Relaxed structures: Fm-3m RbBr(100) on Fm-3m BaTe(100)

1 cell of RbBr(100) on 1 of BaTe(100), with [01-1] along [011]; the film is strained by +2.4% and +2.4% in the plane and −0.3% along its normal. The learned potential PET-MAD placed the film on the substrate, for up to three pairs of terminations. DFT then relaxed up to 6 Å on each side of the interface, with the rest of the substrate held and the rest of the film rigid, and the same atoms of each slab alone.

The interface (6 Ba, 6 Br, 6 Rb and 6 Te atoms), relaxed in r2SCAN+rVV10:
24
Lattice="4.9642 0 0 0 4.9642 0 0 0 51.2" pbc="T T F"
Te 0.005 0.005 6.545
Ba 2.488 2.485 6.624
Ba 0.006 0.006 10.026
Te 2.486 2.489 10.046
Te 0 0 13.548
Ba 2.482 2.482 13.548
Ba 0 0 17.058
Te 2.482 2.482 17.058
Te 4.963 0.001 20.575
Ba 2.481 2.483 20.557
Te 2.484 2.482 24.049
Ba 0.002 0.001 24.064
Br 0.004 0.007 27.493
Rb 2.486 2.491 27.578
Rb 0.024 4.955 30.944
Br 2.507 2.474 30.991
Rb 2.511 2.479 34.376
Br 0.029 4.961 34.376
Br 2.511 2.479 37.795
Rb 0.029 4.961 37.795
Rb 2.522 2.488 41.226
Br 0.022 4.96 41.219
Br 2.509 2.478 44.63
Rb 0.029 4.961 44.629

The strained slab of Fm-3m RbBr(100) alone (6 Br and 6 Rb atoms), relaxed in r2SCAN+rVV10:
12
Lattice="4.9642 0 0 0 4.9642 0 0 0 30.24" pbc="T T F"
Br 0.03 0.007 6.573
Rb 2.518 2.48 6.582
Br 2.517 2.481 9.984
Rb 0.039 4.955 9.976
Br 0.03 0 13.413
Rb 2.512 2.482 13.413
Rb 0.03 0 16.833
Br 2.512 2.482 16.833
Rb 2.524 2.491 20.264
Br 0.024 4.963 20.256
Rb 0.03 0 23.666
Br 2.51 2.481 23.667
